Relaxed point defects in Al2SiO5 (P-1)

Each is one defect in a periodic cell, named by the atoms that it adds and removes. Nearby atoms may have rearranged, and its site needn't be the most stable one. Unless it was free, the lattice is the bulk crystal's, which may come from another functional.

One interstitial N atom (Al56NO140Si28, atomic moments summing to 0.8 μB), relaxed in r2SCAN:
225
Lattice="9.7746 -4.7865 7.5348 11.1404 -2.2041 -7.5357 6.9491 9.1979 7.5338" pbc="T T T"
O 11.895 -2.637 -6.384
O 13.05 -0.664 -5.151
O 10.52 -0.554 -4.76
Al 11.782 -2.052 -4.618
O 13.296 -3.131 -4.111
O 14.535 0.907 -3.411
O 11.917 0.991 -3.36
Al 10.501 -0.169 -2.923
Al 16.039 -0.168 -2.898
O 11.755 -1.677 -2.785
Si 13.257 1.304 -2.491
O 9.219 -1.584 -2.396
O 14.764 -1.558 -2.374
Al 13.246 -2.747 -2.272
Al 10.471 -2.947 -2.245
Al 16.033 -2.926 -2.242
O 17.453 -4.09 -2.09
O 13.251 2.901 -2.076
O 14.605 -3.996 -1.745
O 15.972 3.003 -1.742
O 10.444 0.4 -1.157
O 7.944 0.352 -1.143
O 13.368 0.436 -1.102
O 15.931 0.419 -1.146
O 4.712 0.468 -1.132
Al 9.169 -1.005 -0.657
Al 3.523 -0.953 -0.624
Al 14.689 -0.969 -0.627
O 7.622 -2.141 -0.488
O 13.187 -2.133 -0.486
O 18.749 -2.12 -0.494
Si 10.474 1.91 -0.505
Si 15.973 1.929 -0.492
O 14.548 4.875 -0.487
O 10.569 -2.185 -0.413
O 16.124 -2.154 -0.411
O 17.486 4.841 -0.408
O 6.764 2.079 -0.202
O 15.925 -4.838 0.408
O 11.801 2.161 0.392
O 17.312 2.154 0.398
O 18.846 -4.862 0.482
Si 6.326 -1.916 0.479
Si 11.895 -1.937 0.49
Si 17.457 -1.929 0.487
O 9.228 2.082 0.52
O 14.688 2.122 0.493
Si 13.255 5.066 0.492
Si 18.821 5.055 0.486
Al 1.939 0.947 0.622
Al 7.795 0.871 0.638
Al 13.19 0.954 0.632
Al 18.742 0.961 0.629
N 5.762 2.483 0.572
O 8.988 -0.488 1.101
O 3.328 -0.427 1.102
O 6.394 -0.394 1.116
O 11.928 -0.428 1.146
O 14.499 -0.443 1.1
O 17.5 -0.422 1.144
O 20.078 -0.437 1.093
O 15.862 6.556 1.104
O 11.875 -3.007 1.742
O 17.445 -2.997 1.742
O 7.687 4 1.747
O 13.259 3.997 1.744
O 18.822 3.989 1.736
O 9.028 -2.912 2.077
O 14.598 -2.898 2.087
O 20.166 -2.893 2.067
O 10.414 4.097 2.076
O 15.977 4.095 2.069
Al 16.02 -4.067 2.242
Al 21.572 -4.07 2.232
Al 11.834 2.922 2.226
Al 17.393 2.921 2.229
Al 13.236 -4.256 2.273
Al 18.806 -4.253 2.27
O 7.497 1.572 2.325
Al 3.427 2.741 2.285
Al 14.617 2.743 2.271
Al 20.186 2.743 2.266
Al 9.051 2.757 2.258
Al 6.226 2.992 2.345
O 17.28 -5.442 2.378
O 13.098 1.546 2.381
O 18.664 1.554 2.372
Si 3.436 -1.299 2.49
Si 9.024 -1.33 2.514
Si 14.579 -1.302 2.496
Si 20.165 -1.299 2.488
Si 10.387 5.691 2.501
Si 15.956 5.688 2.495
O 14.73 -5.324 2.793
O 4.929 1.665 2.812
O 10.542 1.665 2.785
O 16.107 1.665 2.779
O 21.678 1.67 2.775
Al 6.211 0.183 2.882
Al 11.785 0.16 2.905
Al 17.367 0.16 2.906
Al 13.161 7.155 2.918
O 4.793 -0.982 3.334
O 15.927 -0.981 3.345
O 17.311 5.988 3.347
O 10.364 -0.997 3.366
O 21.509 -0.983 3.35
O 7.734 -0.903 3.41
O 13.289 -0.907 3.409
O 18.889 -0.892 3.404
O 11.731 6.011 3.36
O 9.098 6.074 3.426
O 14.672 6.074 3.423
O 13.165 -3.874 4.11
O 18.776 -3.885 4.094
O 8.981 3.123 4.104
O 14.564 3.129 4.109
O 20.131 3.121 4.103
O 10.528 -3.796 4.161
O 16.132 -3.813 4.211
O 6.35 3.195 4.212
O 11.929 3.199 4.175
O 17.499 3.194 4.176
O 23.064 3.204 4.17
Al 14.689 -4.934 4.636
Al 16.071 2.044 4.623
Al 10.5 2.053 4.62
Al 21.638 2.053 4.62
O 6.178 0.545 4.74
O 17.325 0.547 4.745
O 11.748 0.551 4.751
O 22.886 0.557 4.758
O 13.127 7.538 4.761
Si 11.869 -3.489 5.023
Si 17.504 -3.506 5.046
Si 13.277 3.513 5.033
Si 18.848 3.5 5.033
Si 24.412 3.512 5.028
Si 7.713 3.514 5.05
Al 13.232 -0.501 5.236
Al 18.828 -0.541 5.246
O 9.197 0.66 5.154
O 14.772 0.661 5.154
O 20.341 0.656 5.155
O 10.567 7.655 5.163
O 17.508 -1.882 5.344
Al 10.461 -0.715 5.308
Al 16.044 -0.731 5.277
Al 21.611 -0.712 5.299
Al 7.669 -0.526 5.254
Al 24.381 -0.525 5.27
Al 6.261 6.28 5.306
Al 11.84 6.283 5.308
Al 9.045 6.463 5.262
Al 14.625 6.452 5.261
O 11.872 -1.894 5.45
O 7.685 5.107 5.461
O 13.256 5.105 5.461
O 18.837 5.092 5.457
O 14.543 -1.768 5.716
O 9.023 -1.781 5.788
O 20.202 -1.796 5.79
O 10.408 5.215 5.796
O 15.984 5.193 5.789
O 11.932 -4.359 6.414
O 7.796 2.645 6.434
O 10.362 2.634 6.379
O 13.363 2.645 6.426
O 15.934 2.622 6.386
O 18.934 2.638 6.428
O 21.5 2.629 6.383
O 24.494 2.652 6.424
Al 9.122 1.244 6.903
Al 14.694 1.242 6.907
Al 20.262 1.238 6.905
Al 25.828 1.251 6.907
Si 8.996 -2.851 7.039
Si 14.353 -2.788 6.981
O 13.178 0.079 7.047
O 18.754 0.068 7.041
Si 10.402 4.139 7.042
Si 15.972 4.128 7.043
Si 21.542 4.135 7.044
O 8.976 7.074 7.047
O 16.127 0.047 7.116
O 10.552 0.054 7.126
O 21.695 0.056 7.132
O 11.929 7.076 7.129
O 10.317 -2.632 7.947
O 11.739 4.365 7.932
O 17.309 4.351 7.937
O 13.093 -2.633 7.989
Si 11.883 0.276 8.03
Si 17.462 0.273 8.018
O 9.11 4.33 8.02
O 14.679 4.327 8.019
O 20.248 4.327 8.023
Al 13.168 3.169 8.156
Al 18.74 3.162 8.159
Al 24.299 3.17 8.16
O 14.495 1.768 8.641
O 20.066 1.762 8.638
O 11.929 1.786 8.683
O 17.497 1.78 8.678
O 23.064 1.786 8.687
O 11.851 -0.779 9.295
O 13.257 6.212 9.267
O 10.404 6.306 9.599
O 14.544 -0.658 9.703
Al 14.611 4.945 9.798
Al 11.824 5.14 9.757
Al 17.392 5.114 9.756
O 18.661 3.748 9.909
O 13.089 3.767 9.903
Si 14.565 0.933 10.054
O 16.1 3.858 10.311
Al 11.786 2.378 10.447
Al 17.361 2.36 10.443
O 15.929 1.223 10.898
O 13.287 1.333 10.974
O 14.555 5.33 11.636
Al 16.059 4.251 12.152
O 17.324 2.751 12.286
O 14.767 2.865 12.696
O 15.92 4.84 13.913
